Relaxed structures: Al3Tc on amorphous ZrO2

The learned potential PET-MAD made the oxide and the electrode by melting and quenching. DFT then relaxed the atoms toward forces of 0.1 eV/Å.

A periodic stack of oxide and electrode (Al57O84Tc19Zr42), relaxed in r2SCAN:
202
Lattice="10.5 0 0 0 10.5 0 0 0 27.0319" pbc="T T T"
Zr 5.137 6.178 0.06
Zr 3.63 2.574 0.323
O 7.188 5.575 0.332
Zr 10.393 9.353 0.295
Zr 3.999 9.487 0.295
Zr 1.515 5.955 0.439
O 8.583 8.166 0.697
Zr 10.379 2.47 1.078
Zr 7.05 1.02 1.153
O 5.528 2.911 1.304
O 0.646 7.687 1.3
O 5.388 8.093 1.307
O 0.651 0.554 1.379
O 0.721 4.323 1.383
O 3.795 0.685 1.488
O 8.298 2.771 1.513
Zr 7.053 4.415 1.969
O 5.175 5.599 2.02
O 2.88 2.849 2.256
O 3.01 8.916 2.273
O 2.41 6.075 2.373
Zr 7.484 8.03 2.443
O 7.588 9.974 2.363
Zr 2.215 0.304 2.725
O 8.003 5.871 3.012
Zr 4.296 7.278 2.952
O 6.117 1.205 3.062
O 0.266 2.559 3.213
Zr 1.104 7.556 3.331
Zr 4.659 2.601 3.402
Zr 1.657 4.186 3.374
O 9.26 7.978 3.605
O 0.873 9.613 3.696
O 6.318 3.866 3.878
O 0.369 5.71 3.937
O 5.943 7.766 3.901
O 8.974 0.875 4.293
O 3.25 1.096 4.288
O 3.569 4.238 4.332
O 2.858 7.501 4.502
Zr 9.003 6.122 4.745
Zr 6.987 0.566 4.782
Zr 9.846 9.575 5.084
Zr 10.071 2.408 5.21
O 1.31 3.444 5.348
O 8.802 4.045 5.272
O 5.376 2.074 5.377
O 7.887 9.293 5.484
O 0.312 7.78 5.612
O 5.481 9.958 5.69
Zr 6.709 3.697 5.853
O 7.453 6.371 5.987
Zr 3.886 0.546 6.152
O 0.135 0.62 6.242
Zr 3.203 4.134 6.315
O 7.634 1.798 6.46
Zr 2.308 7.626 6.461
Zr 6.409 8.121 6.474
O 2.332 9.802 6.519
O 5.181 4.454 6.792
O 2.25 5.708 6.888
O 4.33 7.835 6.895
O 3.199 2.244 7.113
Al 1.052 10.446 7.715
Al 7.498 0.967 8.141
Al 4.481 7.984 8.708
Al 2.668 1.908 8.782
Al 10.264 1.97 8.977
Tc 6.894 8.825 9.075
Al 9.25 9.733 9.113
Al 6.169 6.201 9.295
Al 0.902 7.976 9.254
Al 9.609 4.469 9.405
Al 8.689 7.022 9.606
Al 5.301 0.612 9.652
Al 5.768 3.323 9.748
Al 2.871 10.059 9.7
Al 1.568 3.976 10.015
Al 3.089 6.309 10.155
Al 8.059 2.266 10.437
Tc 7.607 4.853 10.816
Tc 3.631 2.599 11.016
Tc 0.369 6.185 11.029
Al 0.85 0.72 11.054
Tc 4.615 8.98 11.084
Al 7.224 10.041 11.29
Tc 10.25 2.945 11.543
Al 6.76 7.427 11.59
Al 2.045 8.491 11.642
Al 9.769 8.654 11.73
Al 5.321 4.501 11.998
Tc 2.704 4.62 12.18
Al 5.886 1.825 12.279
Al 3.429 0.399 12.378
Al 4.266 6.925 12.493
Al 9.05 0.893 12.798
Al 8.951 6.376 12.864
Al 8.167 3.518 13.027
Al 1.79 2.483 13.24
Al 1.671 6.554 13.406
Al 5.575 9.842 13.414
Al 0.136 4.489 13.473
Tc 6.627 5.927 13.649
Tc 7.996 8.919 13.576
Al 1.079 10.478 13.832
Tc 3.056 8.758 13.895
Tc 4.189 2.389 14.2
Al 4.218 5.094 14.289
Tc 7.141 1.289 14.513
Al 10.394 8.197 14.631
Tc 10.229 2.115 14.833
Al 6.291 3.673 14.908
Al 5.274 7.638 14.873
Tc 1.998 4.417 15.204
Al 3.706 0.093 15.29
Tc 8.721 4.692 15.262
Al 9.162 10.419 15.345
Al 8.001 7.164 15.467
Al 2.617 6.98 15.739
Al 2.058 1.964 15.859
Al 6.611 9.697 15.912
Tc 10.419 6.287 16.329
Tc 1.153 9.826 16.306
Al 5.46 1.581 16.527
Al 4.072 3.824 16.509
Tc 6.025 5.699 16.506
Al 8.124 2.451 16.602
Al 0.043 3.735 16.885
Tc 4.177 8.639 16.93
Al 9.528 8.503 17.3
Al 10.443 1.086 17.607
Al 2.068 5.12 17.702
Al 8.21 5.181 17.667
Al 6.785 7.859 17.806
Al 3.067 0.156 17.922
Al 1.77 7.94 17.982
Al 6.098 3.687 18.176
Al 4.536 6.521 18.426
Al 9.321 2.772 19.315
Zr 10.371 5.839 19.298
O 0.803 7.736 19.5
O 5.54 3.661 19.831
O 5.095 6.614 20.157
O 10.457 3.89 20.498
O 8.616 6.059 20.741
Zr 7.134 7.462 20.692
O 8.293 2.366 20.863
O 7.28 9.454 20.971
O 1.413 10.399 21.033
O 5.174 1.105 21.098
O 2.859 2.584 21.354
Zr 1.174 8.461 21.369
Zr 3.244 0.41 21.542
Zr 4.938 3.181 21.548
O 1.962 6.245 21.487
O 3.36 8.73 21.651
Zr 7.077 0.653 21.847
Zr 8.698 4.23 21.812
Zr 3.987 6.798 21.831
Zr 1.622 4.236 21.863
O 9.75 8.465 21.915
O 6.726 4.465 22.355
O 5.949 7.329 22.39
O 3.753 4.699 22.559
O 10.388 4.99 22.798
O 5.897 2.288 23.241
O 8.494 0.408 23.384
O 3.251 0.778 23.511
O 1.257 8.65 23.512
O 5.973 10.177 23.48
O 8.769 3.164 23.708
Zr 9.668 9.226 23.717
O 1.629 3.498 23.973
O 3.873 6.93 23.98
Zr 5.843 8.256 24.165
Zr 6.8 3.934 24.336
O 7.95 8.237 24.28
O 0.204 0.578 24.708
Zr 3.391 4.804 24.704
O 8.268 5.409 24.691
Zr 5.133 0.967 24.833
Zr 10.211 4.649 24.842
Zr 1.942 1.593 24.918
Zr 2.406 8.062 25.021
Zr 8.851 1.554 25.108
O 3.982 2.869 25.146
O 5.382 5.085 25.209
O 1.693 5.952 25.208
O 4.223 9.186 25.182
O 6.908 2.173 25.545
O 10.075 8.382 25.6
Zr 8.341 7.04 26.045
O 6.262 7.478 25.954
O 3.503 0.834 26.135
O 9.829 3.058 26.073
O 10.074 5.844 26.485
O 1.871 9.386 26.521
O 5.843 0.139 26.802
O 1.656 2.425 26.767
O 3.372 4.736 26.903
O 3.327 7.303 26.897
O 8.894 0.567 26.982

A periodic stack of oxide and electrode (Al57O84Tc19Zr42), relaxed in r2SCAN:
202
Lattice="10.5 0 0 0 10.5 0 0 0 27.0846" pbc="T T T"
O 5.928 7.067 0.046
Zr 7.395 0.77 0.099
Zr 2.289 3.182 0.444
Zr 7.154 5.571 0.606
O 2.923 1.228 0.864
Zr 9.451 3.075 0.963
O 5.564 0.842 1.225
O 0.59 1.952 1.245
O 0.704 4.445 1.322
O 3.471 6.77 1.293
Zr 9.411 8.601 1.254
O 7.595 2.443 1.585
Zr 2.305 8.477 1.656
O 0.325 6.963 1.754
O 8.712 0.113 1.922
O 8.729 4.9 1.915
O 3.502 3.59 2.032
O 0.599 9.52 2.155
O 5.992 5.016 2.259
O 8.07 7.759 2.463
O 3.587 9.812 2.53
Zr 4.061 1.454 2.63
Zr 4.058 5.48 2.838
Zr 0.24 0.829 2.929
Zr 0.075 5.515 3.134
Zr 7.405 0.959 3.355
O 9.323 2.263 3.431
O 5.724 2.439 3.442
Zr 7.471 3.84 3.385
O 2.108 1.461 3.548
O 2.511 7.816 3.643
O 6.054 9.774 3.651
O 1.943 5.147 3.858
O 5.09 7.114 3.907
Zr 7.243 8.172 4.215
Zr 4.208 9.036 4.353
O 9.31 4.522 4.493
O 10.252 7.052 4.47
O 8.411 9.98 4.511
O 4.3 4.507 4.736
O 4.235 0.91 4.81
O 7.251 6.015 4.933
O 0.242 0.566 5.051
O 7.438 2.286 5.184
Zr 5.38 2.711 5.476
Zr 1.549 7.598 5.519
Zr 2.271 1.072 5.555
Zr 9.594 2.613 5.637
O 1.084 2.965 5.644
O 2.655 9.519 5.622
Zr 2.357 4.573 5.801
Zr 5.375 6.152 5.925
O 5.674 8.306 6.014
Zr 9.101 6.047 6.051
O 3.286 6.504 6.099
O 8.243 8.052 6.109
Zr 9.384 9.838 6.295
O 0.793 5.752 6.353
O 3.416 2.662 6.623
O 0.348 8.642 6.7
O 5.65 4.248 6.827
O 9.105 4.095 6.948
O 9.6 1.266 7.225
Al 6.851 8.396 7.432
Al 3.383 2.36 8.424
Al 5.841 4.442 8.575
Al 8.605 4.533 8.576
Al 6.97 0.283 8.916
Al 10.267 1.157 8.887
Tc 7.235 6.535 9.092
Al 10.101 6.647 9.269
Al 8.576 8.802 9.5
Al 4.409 0.194 9.793
Al 1.058 4.011 9.802
Al 4.63 7.14 9.75
Tc 1.904 1.455 10.13
Al 7.903 2.471 10.056
Al 3.585 4.572 10.085
Tc 1.97 6.414 10.335
Tc 5.071 2.623 10.399
Al 2.608 8.966 10.536
Tc 6.265 8.956 10.642
Al 6.677 4.647 10.931
Tc 9.38 4.853 10.906
Tc 9.094 0.331 10.953
Al 0 8.275 11.417
Al 10.279 2.574 11.509
Al 7.862 6.92 11.491
Al 6.461 0.696 11.674
Al 2.835 2.747 12.039
Al 1.187 0.164 12.316
Tc 3.862 0.252 12.306
Al 3.417 6.044 12.353
Tc 7.599 2.835 12.478
Al 0.797 5.698 12.548
Al 4.679 8.329 12.526
Al 8.137 9.149 12.566
Tc 1.967 8.144 12.924
Al 5.242 2.252 13.246
Al 9.264 1.186 13.536
Al 9.144 4.519 13.539
Tc 9.342 7.048 13.547
Al 5.938 4.722 13.611
Al 0.79 3.067 14.205
Al 6.839 7.43 14.205
Al 10.42 9.115 14.329
Al 2.934 4.493 14.44
Al 3.078 1.728 14.543
Al 5.021 10.107 14.464
Tc 4.514 6.539 14.606
Al 2.398 9.79 14.633
Al 7.34 2.694 14.974
Al 1.801 6.965 15.043
Tc 0.445 0.847 15.533
Tc 7.614 5.144 15.48
Tc 4.871 3.367 15.726
Tc 0.174 5.186 15.675
Al 8.464 0.032 15.91
Al 8.72 7.524 16.002
Tc 6.295 9.085 16.346
Tc 2.134 3.167 16.438
Al 5.957 1.13 16.51
Al 9.785 2.965 16.49
Tc 3.501 0.349 16.644
Al 3.815 8.262 16.554
Al 6.037 6.598 16.851
Al 3.454 5.414 17.045
Al 1.308 9.545 17.263
Al 6.591 3.91 17.513
Al 0.634 7.073 17.565
Al 8.986 5.408 17.672
Al 9.714 0.806 18.142
Al 4.082 2.552 18.137
Al 1.632 1.463 18.15
Al 1.124 4.531 18.224
Al 7.826 9.498 18.266
Al 5.035 10.019 18.456
Al 8.742 3.209 19.036
Al 6.404 1.841 19.25
O 8.227 8.626 19.79
O 1.236 4.61 20.028
O 4.662 9.35 20.077
Zr 10.184 8.091 20.367
O 8.951 3.341 20.844
Zr 2.713 6.046 20.803
O 1.812 8.005 20.758
O 6.359 2.627 20.861
O 4.058 4.616 20.98
Zr 6.567 9.204 21.013
Zr 4.436 2.801 21.586
O 9.855 6.465 21.606
O 10.069 9.642 21.575
Zr 0.121 4.249 21.66
Zr 3.277 9.213 21.664
O 3.169 1.153 21.761
O 6.808 7.444 21.865
O 3.97 7.21 22.019
O 7.438 0.124 22.104
Zr 7.574 3.113 22.427
O 1.719 5.404 22.499
O 5.089 9.582 22.607
O 0.751 2.783 22.856
O 6.287 4.562 23.14
O 5.808 2.132 23.246
Zr 5.65 6.559 23.187
O 9.18 4.36 23.341
O 2.197 9.746 23.291
Zr 9.289 10.297 23.255
O 3.448 3.262 23.512
Zr 2.237 1.407 23.566
O 8.596 1.811 23.634
Zr 9.42 6.513 23.608
Zr 6.021 0.201 23.956
O 10.158 8.42 24.068
O 7.609 6.735 24.337
O 7.706 9.554 24.308
O 0.381 0.671 24.446
Zr 2.317 4.901 24.431
O 3.892 0.684 24.656
O 2.521 7.25 24.726
Zr 9.968 2.805 24.823
O 4.308 5.389 24.815
O 0.351 5.831 24.832
O 5.292 7.793 24.757
Zr 5.326 3.449 24.966
Zr 1.43 8.822 25.013
O 1.448 3.082 25.389
O 6.231 1.683 25.704
Zr 7.171 8.153 25.791
O 5.949 9.866 26.134
Zr 3.979 7.037 26.238
O 3.966 2.867 26.335
O 6.573 4.408 26.262
O 9.005 1.817 26.416
O 9.572 4.266 26.384
O 2.289 5.341 26.536
Zr 4.323 0.618 26.62
O 3.193 9.021 26.726
O 0.652 8.167 26.813
O 8.373 9.475 26.838
Zr 0.259 5.942 26.931
O 8.678 6.899 26.955

A periodic stack of oxide and electrode (Al57O84Tc19Zr42), relaxed in r2SCAN:
202
Lattice="10.5 0 0 0 10.5 0 0 0 26.0274" pbc="T T T"
Zr 7.461 9.916 0.1
O 2.907 2.416 0.264
Zr 3.842 4.411 0.309
O 9.332 3.515 0.419
Zr 7.396 2.593 0.463
O 1.423 8.445 0.783
O 5.478 3.199 0.878
O 9.47 9.295 0.856
O 0.714 1.07 1.034
O 2.756 5.983 1.124
O 7.776 6.146 1.101
O 5.848 0.509 1.154
O 8.308 0.964 1.378
O 0.027 6.086 1.537
O 3.21 0.115 1.591
Zr 5.76 7.095 1.565
O 1.106 3.613 1.851
O 7.112 8.626 1.886
Zr 9.087 7.494 2.044
O 4.343 8.457 2.06
Zr 2.402 1.914 2.416
O 7.515 3.509 2.445
Zr 9.453 4.256 2.412
O 3.62 3.982 2.489
Zr 9.767 0.386 2.634
Zr 2.206 8.935 2.617
Zr 5.148 10.13 2.934
Zr 2.047 5.298 3.027
Zr 5.532 3.219 3.12
O 4.421 1.585 3.162
O 9.851 2.324 3.324
O 5.724 6.266 3.316
O 10.32 8.712 3.252
O 1.335 0.273 3.379
O 8.707 6.053 3.46
O 2.165 7.23 3.625
O 0.23 4.711 4.087
O 3.517 9.805 4.175
O 8.747 10.398 4.338
O 2.166 2.448 4.465
O 6.17 9.394 4.585
O 6.696 1.865 4.733
O 5.047 3.838 4.93
O 2.701 5.227 5.037
Zr 6.218 7.222 5.009
Zr 0.195 2.881 5.181
Zr 9.975 8.892 5.336
Zr 2.396 0.418 5.411
O 8.227 7.767 5.409
Zr 9.103 5.762 5.473
O 7.032 5.483 5.722
Zr 7.318 0.216 5.751
O 8.92 3.723 5.824
O 0.194 6.957 5.774
O 1.511 9.08 5.833
O 0.329 0.953 5.88
O 4.437 7.393 5.902
Zr 2.265 7.016 5.994
Zr 6.787 3.432 6.133
Zr 3.409 3.766 6.291
O 3.558 1.637 6.603
O 1.291 3.563 6.765
O 9.024 9.924 6.909
O 7.484 1.742 7.23
O 5.295 3.846 7.399
Al 10.334 0.482 7.561
Al 4.472 7.547 7.704
Al 3.325 1.414 8.391
Al 1.273 3.38 8.551
Al 7.988 6.256 8.639
Al 5.245 9.864 8.598
Al 0.031 6.109 8.714
Al 4.74 4.824 8.779
Al 2.226 9.175 8.838
Al 7.37 1.168 8.945
Tc 2.628 6.316 8.875
Al 7.654 8.909 9.136
Tc 1.14 0.902 9.439
Tc 5.835 7.017 9.654
Al 9.71 2.255 10.05
Al 5.43 2.246 10.19
Tc 3.18 3.22 10.217
Al 10.236 9.496 10.242
Tc 3.774 0.259 10.641
Al 3.669 8.047 10.59
Al 1.365 4.83 10.765
Al 6.677 4.905 10.762
Al 9.257 4.899 10.931
Al 1.026 7.337 10.855
Tc 8.642 7.394 10.958
Al 5.908 9.284 11.073
Al 4.028 5.532 11.206
Al 8.152 0.1 11.325
Tc 7.669 2.686 11.306
Al 1.479 2.064 11.587
Tc 1.901 9.558 11.698
Al 6.183 7.053 12.228
Al 5.588 0.877 12.529
Al 4.718 3.299 12.473
Tc 10.205 0.771 12.775
Al 9.938 8.631 12.802
Tc 0.291 5.903 12.88
Al 9.707 3.393 13.018
Al 2.356 4.237 13.207
Al 2.655 7.009 13.178
Tc 3.048 1.48 13.275
Al 4.01 9.416 13.266
Tc 7.387 9.402 13.398
Al 7.027 4.162 13.535
Al 8.413 6.552 13.483
Al 7.877 1.518 13.579
Tc 4.751 5.496 13.726
Al 1.592 9.944 14.133
Al 5.749 7.802 14.729
Al 1.09 2.337 14.862
Al 0.704 7.368 14.991
Al 3.936 3.129 15.081
Al 9.98 4.869 15.116
Al 9.399 10.399 15.157
Al 6.519 0.416 15.493
Tc 3.247 8.044 15.499
Al 3.549 0.478 15.553
Tc 9.014 2.492 15.578
Tc 2.162 5.139 15.63
Al 8.214 8.164 15.616
Tc 7.45 5.548 15.724
Al 6.506 3.194 16.116
Al 4.633 5.874 16.152
Al 1.538 9.493 16.759
Al 4.843 9.236 17.004
Al 0.648 3.675 17.248
Tc 5.025 1.581 17.321
Al 9.354 6.432 17.297
Al 1.56 6.893 17.327
Al 10.249 1.005 17.368
Al 6.63 7.182 17.417
Al 3.471 3.835 17.614
Al 8.429 4.064 17.703
Tc 9.772 8.905 17.681
Al 7.448 9.892 17.875
Al 2.516 1.273 17.995
Zr 4.136 6.954 18.862
O 2.099 6.815 19.046
O 4.273 4.807 19.066
O 7.567 4.197 19.337
O 2.644 0.047 19.44
O 5.432 1.64 19.386
O 6.897 9.942 19.642
Zr 4.809 10.186 19.623
O 10.408 8.719 19.746
Zr 5.633 3.513 19.852
Zr 0.635 6.818 20.447
O 7.114 7.035 20.429
O 4.661 8.15 20.371
Zr 8.431 8.903 20.45
O 9.98 5.016 20.488
Zr 1.023 10.208 20.657
O 1.462 1.901 20.823
Zr 8.106 5.416 21.053
Zr 0.587 3.564 21.469
O 1.688 8.283 21.507
O 4.489 0.266 21.622
O 4.405 3.081 21.608
O 9.529 10.461 21.579
O 6.674 4.148 21.679
O 1.608 5.418 21.685
O 9.417 7.312 21.706
Zr 5.71 7.344 22.015
Zr 3.061 1.674 22.236
O 4.444 5.885 22.178
O 7.212 9.02 22.395
O 1.847 0.031 22.519
O 6.971 1.497 22.525
O 9.504 2.976 22.453
O 1.947 3.215 23.027
O 7.378 6.337 23.084
O 4.522 8.6 23.085
Zr 5.775 10.361 23.13
Zr 8.919 1.178 23.173
Zr 5.848 3.164 23.229
Zr 2.928 5.104 23.218
Zr 2.505 8.704 23.337
Zr 8.975 7.945 23.666
O 4.527 1.508 23.902
O 4.345 4.12 24.335
O 2.606 6.818 24.262
O 0.564 8.33 24.298
O 9.085 9.893 24.389
O 0.062 1.458 24.58
O 7.134 3.866 24.717
O 9.566 6.324 24.862
O 7.457 1.213 24.959
O 2.563 10.087 24.965
O 5.55 9.832 25.071
O 1.691 4.634 25.228
Zr 7.472 5.833 25.17
O 7.484 7.983 25.152
Zr 0.437 10.062 25.548
Zr 1.103 6.647 25.768
Zr 4.119 0.614 25.873
Zr 0.744 2.901 25.872
O 5.419 5.893 26.02

A periodic stack of oxide and electrode (Al57O84Tc19Zr42), relaxed in r2SCAN:
202
Lattice="10.5 0 0 0 10.5 0 0 0 26.1223" pbc="T T T"
Zr 0.233 7.277 0.002
Zr 3.438 9.595 0.03
O 6.012 3.946 0.086
Zr 7.643 5.347 0.122
Zr 7.151 8.809 0.137
O 8.004 0.129 0.296
O 8.57 3.237 0.3
Zr 6.815 1.99 0.392
Zr 4.202 6.05 0.528
O 2.172 6.203 0.605
O 10.338 1.435 1.032
O 8.273 7.418 1.231
O 2.522 0.229 1.33
O 0.541 3.907 1.312
O 3.866 8.068 1.295
O 10.442 9.231 1.428
O 5.256 1.585 1.711
O 3.515 4.334 1.666
O 0.193 6.68 1.994
O 6.143 9.234 2.046
O 8.029 4.822 2.126
O 5.475 6.295 2.192
Zr 9.314 3.137 2.335
O 7.667 1.945 2.367
Zr 1.642 5.272 2.388
Zr 0.92 0.366 2.502
Zr 3.997 2.684 2.821
Zr 9.42 8.021 2.976
Zr 6.71 0.334 3.243
Zr 4.72 8.123 3.19
O 2.268 1.737 3.479
Zr 6.787 5.482 3.524
O 8.51 9.856 3.482
O 2.933 6.744 3.609
O 10.175 1.706 3.658
O 10.396 4.34 3.763
O 5.323 3.979 3.904
O 2.604 4.144 4.12
O 7.976 7.01 4.122
O 0.484 9.553 4.129
O 5.093 1.45 4.337
O 3.362 9.266 4.362
O 0.026 7.028 4.587
O 5.917 9.393 4.606
Zr 1.023 2.904 4.817
O 5.4 6.765 4.804
O 7.83 4.233 4.901
Zr 1.777 8.096 4.993
O 7.685 1.307 5.065
Zr 3.817 5.415 5.143
Zr 9.347 0.226 5.26
Zr 6.31 2.874 5.508
Zr 9.486 5.542 5.488
Zr 4.391 0.086 5.85
O 0.318 1.482 6.077
Zr 6.726 7.963 6.069
O 0.57 4.394 6.249
O 2.451 6.359 6.209
O 8.484 9.046 6.187
O 4.967 4.307 6.437
O 7.901 6.342 6.616
O 5.583 1.503 6.854
O 5.133 9.08 6.947
Al 1.288 1.029 7.53
Al 1.455 5.425 7.523
Al 9.278 8.693 7.808
Al 1.473 8.81 7.824
Al 4.771 4.453 8.254
Al 8.405 5.941 8.325
Al 6.042 2.038 8.591
Al 4.638 8.933 8.697
Al 8.863 2.188 8.97
Al 3.418 2.303 9.016
Tc 0.127 6.934 9.132
Tc 10.163 0.017 9.264
Al 5.884 6.546 9.411
Al 7.382 10.161 9.382
Al 2.757 7.13 9.477
Tc 7.325 4.125 9.627
Tc 2.558 4.618 9.7
Al 2.507 10.416 9.714
Al 10.073 4.541 9.938
Tc 5.066 0.408 10.264
Al 1.096 2.388 10.276
Al 8.436 7.811 10.31
Al 5.101 4.184 10.882
Al 0.595 8.546 10.978
Al 6.877 1.881 11.149
Al 5.818 8.688 11.146
Al 8.975 10.477 11.536
Tc 9.347 2.526 11.554
Al 1.284 6.024 11.56
Tc 4.026 6.639 11.625
Tc 1.042 0.285 11.775
Al 3.287 1.421 11.843
Tc 9.132 5.894 11.947
Al 6.636 6.46 12.007
Al 3.295 9.201 11.959
Al 3.009 4.097 12.179
Al 7.369 4.021 12.335
Al 5.42 0.055 12.894
Al 8.34 8.334 12.997
Al 0.99 2.247 13.192
Tc 5.151 2.581 13.203
Al 1.101 9.061 13.615
Tc 2.859 7.131 13.67
Al 9.636 3.955 13.826
Al 4.85 5.369 13.763
Tc 5.626 8.091 13.763
Tc 9.684 0.359 13.91
Tc 10.447 6.734 13.916
Al 7.714 2.05 14.018
Tc 3.081 0.191 14.18
Al 1.769 4.965 14.382
Al 7.884 6.044 14.544
Al 7.332 9.988 14.806
Al 3.251 2.72 14.851
Al 9.706 8.808 15.293
Al 5.88 3.661 15.422
Al 5.108 0.876 15.549
Tc 0.848 2.798 15.619
Al 3.804 8.832 15.664
Al 1.189 0.183 15.972
Al 10.345 5.161 16.075
Tc 4.045 6.301 16.098
Al 1.489 7.265 16.111
Al 9.249 1.278 16.189
Tc 8.285 3.732 16.19
Al 6.37 7.833 16.159
Tc 8.883 7.033 16.785
Al 2.484 4.442 16.913
Al 6.658 5.512 17.038
Al 6.961 1.863 17.261
Al 7.979 9.413 17.521
Al 0.051 8.897 17.776
Al 10.278 3.157 17.921
Al 5.442 10.024 18.005
Al 4.134 7.624 18.217
Al 9.311 5.579 18.723
O 7.087 2.024 19.053
O 0.227 2.239 19.435
O 0.517 9.225 19.513
O 5.343 7.112 19.589
O 2.938 7.641 19.746
O 2.868 0.891 19.826
O 5.586 10.443 19.827
O 7.825 5.417 19.891
Zr 7.588 0.33 20.205
O 4.999 3.953 20.199
O 10.482 6.06 20.161
Zr 7.089 3.506 20.394
O 2.431 4.367 20.374
Zr 0.815 0.608 20.474
Zr 3.966 5.861 20.575
Zr 0.407 3.999 20.663
Zr 7.071 7.049 20.688
Zr 1.03 7.669 20.713
Zr 3.89 9.715 20.659
Zr 3.56 2.603 20.816
O 7.983 8.797 20.904
O 9.468 0.561 21.336
O 8.95 3.733 21.56
O 2.032 9.577 21.647
O 1.575 2.131 21.823
O 5.519 6.194 21.98
O 4.196 1.071 22.08
O 2.675 6.767 22.136
O 7.013 0.215 22.304
O 6.488 3.122 22.315
O 4.734 8.892 22.422
O 8.145 6.833 22.54
O 0.1 8.274 22.486
O 0.57 4.94 22.563
O 3.626 3.666 22.71
Zr 8.284 1.883 22.753
Zr 8.671 9.019 22.888
Zr 9.104 5.151 23.267
Zr 2.131 8.517 23.501
Zr 5.414 0.212 23.643
Zr 2.302 5.221 23.606
Zr 2.557 1.837 23.716
Zr 5.423 7.274 23.741
O 9.166 0.23 23.885
O 9.457 3.177 23.967
Zr 5.5 3.663 24.009
O 6.81 8.797 24.072
O 3.134 10.331 24.142
O 7.24 4.926 24.203
O 1.288 6.756 24.396
O 6.835 1.804 24.452
O 4.383 2.021 24.608
O 4.304 5.392 24.553
O 1.856 3.607 24.743
O 3.755 7.863 24.738
O 0.903 1.257 24.827
O 9.197 8.473 25.136
O 9.537 5.634 25.344
O 1.311 9.041 25.391
Zr 0.096 2.992 25.613
O 5.355 10.101 25.681
Zr 10.05 10.349 25.69
O 6.145 6.881 25.761
